Relaxed crystal structures

NaBaBO3 (C2/m), relaxed in PBE0:
{"group": "C2/m", "cell": {"a": 9.557, "b": 5.557, "c": 6.204, "beta": 99.17}, "sites": [["Na", "2a", 0, 0, 0], ["Na", "2c", 0, 0, 0.5], ["Ba", "4i", 0.3325, 0, 0.2583], ["B", "4i", 0.3331, 0, 0.7486], ["O", "4i", 0.2042, 0, 0.823], ["O", "8j", 0.1021, 0.2863, 0.2913]]}

BaWO4 (I41/a), relaxed in PBE0:
{"group": "I4_1/a", "origin": 2, "cell": {"a": 5.655, "c": 12.711}, "sites": [["Ba", "4b", 0, 0.25, 0.625], ["W", "4a", 0, 0.25, 0.125], ["O", "16f", 0.1232, 0.0203, 0.2029]]}

Ba2CdWO6 (Fm-3m), relaxed in PBE0:
{"group": "Fm-3m", "cell": {"a": 8.352}, "sites": [["Ba", "8c", 0.25, 0.25, 0.25], ["Cd", "4b", 0.5, 0.5, 0.5], ["W", "4a", 0, 0, 0], ["O", "24e", 0.2289, 0, 0]]}

Ba2SrWO6 (C2/m), relaxed in PBE0:
{"group": "I2/m", "cell": {"a": 6.12, "b": 6.03, "c": 8.544, "beta": 91.05}, "sites": [["Ba", "4i", 0.508, 0, 0.2476], ["Sr", "2a", 0, 0, 0], ["W", "2c", 0, 0, 0.5], ["O", "4i", 0.0743, 0, 0.2826], ["O", "8j", 0.2834, 0.2756, -0.0415]]}

Ba2SrWO6 (Fm-3m), relaxed in PBE0:
{"group": "Fm-3m", "cell": {"a": 8.597}, "sites": [["Ba", "8c", 0.25, 0.25, 0.25], ["Sr", "4b", 0.5, 0.5, 0.5], ["W", "4a", 0, 0, 0], ["O", "24e", 0.2226, 0, 0]]}

BaHfWO6 (P312), relaxed in PBE0:
{"group": "P312", "cell": {"a": 5.386, "c": 5.665}, "sites": [["Ba", "1a", 0, 0, 0], ["Hf", "1d", "1/3", "2/3", 0.5], ["W", "1f", "2/3", "1/3", 0.5], ["O", "6l", 0.4019, 0.0216, 0.3054]]}

BaSnWO6 (P312), relaxed in PBE0:
{"group": "P312", "cell": {"a": 5.37, "c": 5.667}, "sites": [["Ba", "1a", 0, 0, 0], ["Sn", "1d", "1/3", "2/3", 0.5], ["W", "1f", "2/3", "1/3", 0.5], ["O", "6l", 0.4029, 0.0187, 0.3054]]}

BaSr2WO6 (R3), relaxed in PBE0:
{"group": "R3", "cell": {"a": 6.082, "c": 14.385}, "sites": [["W", "3a", 0, 0, 0], ["Sr", "3a", 0, 0, 0.5003], ["Ba", "3a", 0, 0, 0.2489], ["Sr", "3a", 0, 0, 0.7679], ["O", "9b", 0.2303, 0.2838, 0.0741], ["O", "9b", -0.2114, -0.2807, -0.0811]]}

BaWO4 (P4/nbm), relaxed in PBE0:
{"group": "P4/nbm", "origin": 2, "cell": {"a": 6.285, "c": 5.148}, "sites": [["Ba", "2a", 0.25, 0.25, 0], ["W", "2d", 0.75, 0.25, 0.5], ["O", "8m", 0.0926, 0.9074, 0.2868]]}

BaWO4 (I-4), relaxed in PBE0:
{"group": "I-4", "cell": {"a": 6.829, "c": 4.141}, "sites": [["Ba", "2a", 0, 0, 0], ["W", "2c", 0, 0.5, 0.25], ["O", "8g", 0.1945, 0.3994, 0.0201]]}

BaWO4 (P21), relaxed in PBE0:
{"group": "P2_1", "cell": {"a": 4.388, "b": 5.656, "c": 7.707, "beta": 107.74}, "sites": [["Ba", "2a", 0.1353, 0.155, 0.3181], ["W", "2a", 0.489, 0.1695, 0.821], ["O", "2a", 0.3177, 0.3811, 0.6382], ["O", "2a", 0.3515, 0.9284, 0.6653], ["O", "2a", 0.5013, 0.4726, 0.9769], ["O", "2a", 0.8975, 0.1776, 0.8343]]}

Ba2CdWO6 (R-3), relaxed in PBE0:
{"group": "R-3", "cell": {"a": 5.914, "c": 14.409}, "sites": [["W", "3a", 0, 0, 0], ["Cd", "3b", 0, 0, 0.5], ["Ba", "6c", 0, 0, 0.2501], ["O", "18f", 0.1816, 0.3036, 0.0765]]}

Ba2BeWO6 (R3m), relaxed in PBE0:
{"group": "R3m", "cell": {"a": 5.568, "c": 15.697}, "sites": [["W", "3a", 0, 0, 0], ["Be", "3a", 0, 0, 0.4281], ["Ba", "3a", 0, 0, 0.2288], ["Ba", "3a", 0, 0, 0.7483], ["O", "9b", 0.17, 0.34, 0.0855], ["O", "9b", -0.1598, -0.3196, -0.0581]]}

BaWO3(TeO3) (R3), relaxed in PBE0:
{"group": "R3", "cell": {"a": 5.713, "c": 15.948}, "sites": [["W", "3a", 0, 0, 0], ["Te", "3a", 0, 0, 0.4761], ["Ba", "3a", 0, 0, 0.2414], ["O", "9b", 0.1817, 0.3269, 0.0901], ["O", "9b", -0.1865, -0.3094, -0.0537]]}

BaCd2WO6 (R3), relaxed in PBE0:
{"group": "R3", "cell": {"a": 5.676, "c": 14.885}, "sites": [["W", "3a", 0, 0, 0], ["Cd", "3a", 0, 0, 0.4897], ["Ba", "3a", 0, 0, 0.237], ["Cd", "3a", 0, 0, 0.7199], ["O", "9b", 0.2577, 0.291, 0.0823], ["O", "9b", -0.2015, -0.315, -0.0675]]}

Ba3WO6 (C2/m), relaxed in PBE0:
{"group": "I2/m", "cell": {"a": 6.288, "b": 6.113, "c": 8.786, "beta": 93.22}, "sites": [["Ba", "4i", 0.5168, 0, 0.2436], ["Ba", "2a", 0, 0, 0], ["W", "2c", 0, 0, 0.5], ["O", "4i", 0.0975, 0, 0.2961], ["O", "8j", 0.2935, 0.2784, -0.0588]]}
